Relaxed structures from a DFT study of the Σ11 (113)[1-10] symmetric tilt grain boundary in bcc W

They can include metastable forms and reference structures, such as a clean host or a free molecule. Learned potentials proposed many of the starting structures, and made any amorphous part.

One form of the boundary (W54), relaxed in r2SCAN:
{"group": "Cmc2_1", "cell": {"a": 4.482, "b": 14.864, "c": 26.458}, "sites": [["W", "4a", 0, 0.0412, 0.588], ["W", "4a", 0, 0.0442, 0.3905], ["W", "4a", 0, 0.0445, 0.187], ["W", "4a", 0, 0.0449, 0.7842], ["W", "4a", 0, 0.0482, 0.9816], ["W", "4a", 0, 0.1336, 0.4983], ["W", "4a", 0, 0.1349, 0.2975], ["W", "4a", 0, 0.1378, 0.8732], ["W", "4a", 0, 0.1387, 0.0761], ["W", "4a", 0, 0.142, 0.6852], ["W", "4a", 0, 0.2248, 0.4085], ["W", "4a", 0, 0.225, 0.1971], ["W", "4a", 0, 0.2285, 0.9632], ["W", "4a", 0, 0.2305, 0.6035], ["W", "4a", 0, 0.233, 0.7669], ["W", "4a", 0, 0.3152, 0.3195], ["W", "4a", 0, 0.3165, 0.5175], ["W", "4a", 0, 0.3188, 0.0516], ["W", "4a", 0, 0.3204, 0.8543], ["W", "4a", 0, 0.4057, 0.6308], ["W", "4a", 0, 0.4072, 0.4268], ["W", "4a", 0, 0.4082, 0.2351], ["W", "4a", 0, 0.4088, 0.1361], ["W", "4a", 0, 0.4092, 0.7432], ["W", "4a", 0, 0.4112, 0.9451], ["W", "4a", 0, 0.495, 0.5351], ["W", "4a", 0, 0.4996, 0.8374]]}

One form of the boundary (W56), relaxed in r2SCAN:
{"group": "Cmc2_1", "cell": {"a": 4.482, "b": 14.864, "c": 27.399}, "sites": [["W", "4a", 0, 0.0427, 0.6376], ["W", "4a", 0, 0.0441, 0.4426], ["W", "4a", 0, 0.0463, 0.0326], ["W", "4a", 0, 0.0466, 0.836], ["W", "4a", 0, 0.0476, 0.2291], ["W", "4a", 0, 0.1323, 0.7404], ["W", "4a", 0, 0.1338, 0.5499], ["W", "4a", 0, 0.1338, 0.345], ["W", "4a", 0, 0.1356, 0.9298], ["W", "4a", 0, 0.1373, 0.1201], ["W", "4a", 0, 0.2243, 0.4639], ["W", "4a", 0, 0.2246, 0.6539], ["W", "4a", 0, 0.2277, 0.2053], ["W", "4a", 0, 0.2285, 0.0158], ["W", "4a", 0, 0.2331, 0.8343], ["W", "4a", 0, 0.3164, 0.5672], ["W", "4a", 0, 0.317, 0.3823], ["W", "4a", 0, 0.3179, 0.287], ["W", "4a", 0, 0.3203, 0.1026], ["W", "4a", 0, 0.3216, 0.7554], ["W", "4a", 0, 0.3239, 0.9133], ["W", "4a", 0, 0.4078, 0.6724], ["W", "4a", 0, 0.4097, 0.481], ["W", "4a", 0, 0.4113, 0.9973], ["W", "4a", 0, 0.4138, 0.1894], ["W", "4a", 0, 0.4968, 0.7816], ["W", "4a", 0, 0.4983, 0.5851], ["W", "4a", 0, 0.4999, 0.8901]]}

One form of the boundary (W110), relaxed in r2SCAN:
110
Lattice="8.9633 0 0 -2.2408 7.4319 0 0 0 26.9052" pbc="T T T"
W 0.014 4.109 0.026
W 4.497 4.113 0.019
W 0.019 1.403 0.523
W 4.492 1.394 0.506
W 2.251 6.151 0.965
W 6.743 6.152 0.987
W 2.252 3.411 1.444
W 6.746 3.407 1.464
W 2.247 0.742 1.994
W 6.742 0.74 1.989
W 0.001 5.466 2.395
W 4.518 5.483 2.365
W 4.499 2.728 2.848
W 0.011 2.729 2.934
W 0.01 0.11 3.419
W 4.494 0.067 3.389
W 2.243 4.768 3.666
W 6.785 4.795 3.76
W 2.332 2.076 4.562
W 6.578 2.021 4.683
W 0.038 6.794 4.836
W 4.458 6.831 4.831
W 4.664 4.121 5.02
W -0.131 3.969 5.223
W -0.019 1.37 6.012
W 6.733 6.111 6.113
W 2.265 4.704 6.181
W 2.233 7.39 6.296
W 4.414 2.535 6.953
W 0.015 5.402 7.433
W 4.471 5.376 7.427
W 2.142 0.629 7.636
W 6.771 0.671 7.615
W 6.789 3.361 7.972
W 2.15 3.266 8.287
W 6.708 6.046 8.798
W 2.238 6.08 8.798
W -0.031 1.32 9.112
W 4.478 1.291 9.2
W -0.03 3.998 9.695
W 4.475 3.983 9.694
W -0.015 6.733 10.166
W 4.467 6.728 10.162
W 2.216 1.962 10.616
W 6.719 1.985 10.56
W 2.227 4.673 11.109
W 6.707 4.674 11.092
W 2.233 7.387 11.591
W 6.704 7.397 11.587
W 4.472 2.653 12.048
W -0.022 2.649 12.052
W -0.017 5.361 12.541
W 4.474 5.363 12.537
W 2.222 0.618 13.008
W 6.708 0.627 13.009
W 2.225 3.319 13.471
W 6.708 3.322 13.479
W 2.23 6.038 13.959
W 6.703 6.029 13.975
W -0.021 1.28 14.44
W 4.471 1.281 14.418
W -0.023 4.025 14.916
W 4.471 4.021 14.896
W -0.02 6.692 15.441
W 4.475 6.69 15.446
W 2.205 1.949 15.817
W 6.721 1.966 15.848
W 2.223 4.704 16.301
W 6.711 4.703 16.386
W 2.229 7.364 16.842
W 6.712 7.322 16.872
W 4.479 2.664 17.119
W -0.063 2.637 17.213
W 4.39 5.356 18.015
W 0.145 5.411 18.135
W 2.264 0.601 18.284
W 6.685 0.638 18.288
W 2.058 3.311 18.473
W 6.854 3.463 18.676
W 6.741 6.062 19.464
W -0.01 1.321 19.565
W 4.457 2.728 19.634
W 4.49 0.042 19.749
W 2.308 4.897 20.406
W 6.707 2.03 20.886
W 2.252 2.056 20.879
W -0.049 6.76 21.067
W 4.58 6.803 21.089
W -0.067 4.071 21.425
W 4.573 4.166 21.739
W 0.015 1.386 22.251
W 4.484 1.352 22.251
W 6.753 6.112 22.565
W 2.244 6.141 22.653
W 2.247 3.449 23.147
W 6.752 3.434 23.148
W 2.256 0.704 23.614
W 6.738 0.699 23.619
W 0.004 5.447 24.012
W 4.506 5.469 24.068
W 0.016 2.758 24.545
W 4.496 2.759 24.561
W 0.018 0.035 25.04
W 4.489 0.045 25.044
W 2.251 4.778 25.5
W 6.744 4.783 25.505
W 2.249 2.069 25.99
W 6.74 2.071 25.994
W 0.014 6.805 26.461
W 4.5 6.814 26.461

One form of the boundary (W108), relaxed in r2SCAN:
108
Lattice="4.4816 0 0 0 14.8639 0 0 0 26.5035" pbc="T T T"
W 2.241 2.762 0.117
W 0 10.189 0.39
W 2.241 0.055 0.723
W 0 7.487 0.751
W 0 4.787 1.096
W 2.241 12.206 1.346
W 0 2.075 1.571
W 2.241 9.528 1.827
W 2.241 6.846 2.14
W 0 14.242 2.201
W 2.241 4.116 2.486
W 0 11.548 2.807
W 2.241 1.387 3.016
W 0 8.893 3.251
W 0 6.189 3.494
W 2.241 13.559 3.681
W 0 3.394 3.87
W 2.241 10.888 4.389
W 0 0.726 4.571
W 2.241 8.217 4.663
W 2.241 5.476 4.83
W 0 12.854 5.107
W 2.241 2.653 5.241
W 0 10.237 5.858
W 2.241 0.065 5.961
W 0 7.482 5.997
W 0 4.728 6.07
W 2.241 3.981 7.347
W 0 14.229 7.324
W 2.241 6.668 7.369
W 2.241 9.424 7.423
W 0 2.015 7.626
W 2.241 12.137 7.801
W 0 4.688 8.643
W 2.241 14.844 8.747
W 0 7.403 8.761
W 0 10.111 8.932
W 2.241 2.588 9.442
W 0 12.754 9.53
W 2.241 5.396 9.91
W 2.241 8.101 10.11
W 0 0.626 10.152
W 2.241 10.768 10.4
W 0 3.306 10.829
W 2.241 13.448 11.01
W 0 6.078 11.26
W 0 8.767 11.521
W 2.241 1.288 11.68
W 0 11.433 11.906
W 2.241 4.006 12.233
W 0 14.128 12.485
W 2.241 6.729 12.619
W 2.241 9.418 12.922
W 0 1.965 13.126
W 2.241 12.102 13.369
W 0 4.675 13.642
W 0 7.377 14.002
W 2.241 14.809 13.975
W 0 10.077 14.347
W 2.241 2.658 14.597
W 0 12.789 14.823
W 2.241 5.336 15.078
W 2.241 8.018 15.391
W 0 0.621 15.453
W 2.241 10.748 15.738
W 0 3.316 16.059
W 2.241 13.477 16.267
W 0 5.971 16.503
W 0 8.675 16.746
W 2.241 1.304 16.932
W 0 11.47 17.121
W 2.241 3.976 17.641
W 0 14.138 17.823
W 2.241 6.646 17.914
W 2.241 9.388 18.081
W 0 2.009 18.359
W 2.241 12.211 18.493
W 0 4.627 19.11
W 0 7.382 19.249
W 2.241 14.798 19.213
W 0 10.136 19.322
W 0 0.635 20.576
W 2.241 8.196 20.62
W 2.241 10.883 20.598
W 2.241 5.44 20.675
W 0 12.849 20.878
W 2.241 2.727 21.053
W 0 10.176 21.894
W 2.241 0.02 21.999
W 0 7.461 22.013
W 0 4.753 22.184
W 2.241 12.276 22.693
W 0 2.11 22.782
W 2.241 9.468 23.162
W 2.241 6.763 23.362
W 0 14.238 23.403
W 2.241 4.095 23.652
W 0 11.558 24.081
W 2.241 1.416 24.262
W 0 8.786 24.512
W 0 6.097 24.773
W 2.241 13.576 24.932
W 0 3.43 25.158
W 2.241 10.858 25.485
W 0 0.736 25.736
W 2.241 8.135 25.871
W 2.241 5.446 26.174
W 0 12.899 26.378

The boundary's supercell (W168), relaxed in r2SCAN:
168
Lattice="6.7224 7.4319 0 -6.7224 7.4319 0 0 0 27.399" pbc="T T T"
W -5.602 7.114 0.434
W -1.12 7.114 0.434
W 3.361 7.114 0.434
W -1.12 4.406 0.892
W 3.361 4.406 0.892
W 1.12 11.838 0.892
W -1.12 1.729 1.365
W -3.361 9.161 1.365
W 1.12 9.161 1.365
W -3.361 6.445 1.841
W 1.12 6.445 1.841
W 5.602 6.445 1.841
W -3.361 3.741 2.33
W 1.12 3.741 2.33
W -1.12 11.173 2.33
W -5.602 8.475 2.808
W -1.12 8.475 2.808
W 3.361 8.475 2.808
W -1.12 5.753 3.292
W 3.361 5.753 3.292
W 1.12 13.185 3.292
W -1.12 3.077 3.769
W -3.361 10.509 3.769
W 1.12 10.509 3.769
W -3.361 7.807 4.216
W 1.12 7.807 4.216
W 5.602 7.807 4.216
W -3.361 5.08 4.722
W 1.12 5.08 4.722
W -1.12 12.512 4.722
W 1.12 2.429 5.19
W -1.12 9.861 5.19
W 3.361 9.861 5.19
W -5.602 7.093 5.623
W -1.12 7.093 5.623
W 3.361 7.093 5.623
W -1.12 4.415 6.278
W 3.361 4.415 6.278
W 1.12 11.847 6.278
W -1.12 1.74 6.586
W -3.361 9.172 6.585
W 1.12 9.172 6.585
W -3.361 6.36 6.995
W 1.12 6.36 6.994
W 5.602 6.36 6.994
W -3.361 3.753 7.718
W 1.12 3.753 7.718
W -1.12 11.185 7.718
W -5.602 8.43 7.862
W -1.12 8.43 7.862
W 3.361 8.43 7.862
W -1.121 3.011 9.207
W -3.361 7.663 9.159
W 1.12 7.663 9.159
W 5.602 7.663 9.159
W -3.361 10.443 9.208
W 1.121 10.443 9.208
W -1.122 5.697 9.463
W 3.362 5.698 9.463
W 1.121 13.129 9.463
W -5.602 8.422 10.474
W -1.12 8.422 10.474
W 3.361 8.422 10.474
W 1.12 3.709 10.688
W -1.12 11.141 10.688
W 3.361 11.141 10.689
W -3.361 6.328 11.325
W 1.12 6.328 11.325
W 5.602 6.328 11.325
W -1.12 1.694 11.774
W -3.361 9.126 11.774
W 1.12 9.126 11.774
W -1.12 4.366 12.124
W 3.361 4.366 12.124
W 1.12 11.798 12.124
W -5.602 7.047 12.71
W -1.12 7.047 12.71
W 3.361 7.047 12.71
W 1.12 2.368 13.178
W -1.12 9.8 13.178
W 3.361 9.8 13.178
W -3.361 5.029 13.626
W 1.12 5.029 13.626
W -1.12 12.461 13.626
W -3.361 7.75 14.134
W 1.12 7.75 14.134
W 5.602 7.75 14.134
W -1.12 3.026 14.592
W -3.361 10.458 14.592
W 1.12 10.458 14.592
W -1.12 5.703 15.064
W 3.361 5.703 15.064
W 1.12 13.135 15.064
W -5.602 8.419 15.54
W -1.12 8.419 15.54
W 3.361 8.419 15.54
W 1.12 3.691 16.029
W -1.12 11.123 16.029
W 3.361 11.123 16.029
W -3.361 6.389 16.508
W 1.12 6.389 16.508
W 5.602 6.389 16.508
W -1.12 1.679 16.991
W -3.361 9.111 16.991
W 1.12 9.111 16.991
W -1.12 4.355 17.469
W 3.361 4.355 17.469
W 1.12 11.787 17.469
W -5.602 7.057 17.916
W -1.12 7.057 17.916
W 3.361 7.057 17.916
W 1.12 2.351 18.422
W -1.12 9.783 18.422
W 3.361 9.783 18.422
W -3.361 5.003 18.889
W 1.12 5.003 18.889
W -1.12 12.435 18.889
W -3.361 7.771 19.322
W 1.12 7.771 19.323
W 5.602 7.771 19.323
W -1.12 3.017 19.977
W -3.361 10.449 19.978
W 1.12 10.449 19.977
W -1.12 5.692 20.285
W 3.361 5.692 20.285
W 1.12 13.124 20.285
W -5.602 8.503 20.694
W -1.12 8.504 20.694
W 3.361 8.504 20.695
W 1.12 3.679 21.418
W -1.12 11.111 21.418
W 3.361 11.111 21.418
W -3.361 6.434 21.562
W 1.12 6.433 21.562
W 5.602 6.433 21.562
W -1.121 4.421 22.907
W 3.361 4.42 22.907
W -5.602 7.201 22.858
W -1.12 7.201 22.858
W 3.361 7.201 22.858
W 1.121 11.852 22.907
W -1.121 1.735 23.163
W -3.362 9.166 23.163
W 1.122 9.167 23.163
W -3.361 6.442 24.173
W 1.12 6.442 24.174
W 5.602 6.442 24.173
W -3.361 3.723 24.388
W 1.12 3.723 24.388
W -1.12 11.155 24.388
W -5.602 8.536 25.025
W -1.12 8.536 25.025
W 3.361 8.536 25.025
W -1.12 5.738 25.473
W 3.361 5.738 25.473
W 1.12 13.17 25.473
W -1.12 3.066 25.824
W -3.361 10.498 25.824
W 1.12 10.498 25.824
W -3.361 7.817 26.409
W 1.12 7.817 26.409
W 5.602 7.817 26.409
W -3.361 5.064 26.878
W 1.12 5.064 26.878
W -1.12 12.496 26.878
W 1.12 2.402 27.326
W -1.12 9.834 27.326
W 3.361 9.834 27.326

The cleaved cell (W56), relaxed in r2SCAN:
56
Lattice="4.4816 0 0 -2.2408 7.4319 0 0 0 40.399" pbc="T T F"
W 3.362 0.247 7.115
W 3.362 2.925 7.543
W -1.119 5.635 7.942
W 1.121 0.931 8.319
W 1.121 3.66 8.763
W 1.121 6.378 9.262
W 3.362 1.688 9.773
W -1.119 4.384 10.247
W -1.119 7.074 10.733
W 1.121 2.343 11.189
W 1.121 5.027 11.678
W 3.362 0.301 12.164
W 3.362 3.005 12.64
W -1.119 5.704 13.12
W 1.121 0.983 13.581
W 1.121 3.68 14.06
W 1.121 6.381 14.535
W 3.362 1.671 15.026
W -1.119 4.348 15.505
W -1.119 7.052 15.956
W 1.121 2.342 16.46
W 1.121 4.99 16.924
W 3.362 0.322 17.359
W 3.362 3.002 18.015
W -1.119 5.681 18.327
W 1.121 1.063 18.733
W 1.121 3.664 19.456
W 1.121 6.414 19.602
W -1.119 4.424 20.945
W -1.119 7.197 20.898
W 3.362 1.74 21.17
W 1.121 6.46 22.214
W 1.121 3.738 22.417
W 1.121 1.12 23.059
W -1.119 5.754 23.517
W 3.362 3.084 23.865
W 3.362 0.408 24.447
W 1.121 5.087 24.922
W 1.121 2.426 25.362
W -1.119 7.139 25.874
W -1.119 4.429 26.335
W 3.362 1.751 26.804
W 1.121 6.469 27.272
W 1.121 3.765 27.762
W 1.121 1.062 28.242
W -1.119 5.791 28.721
W 3.362 3.11 29.205
W 3.362 0.414 29.661
W 1.121 5.154 30.151
W 1.121 2.456 30.624
W -1.119 7.147 31.138
W -1.119 4.428 31.635
W 3.362 1.701 32.079
W 1.121 6.403 32.45
W 1.121 3.694 32.854
W 1.121 1.024 33.284
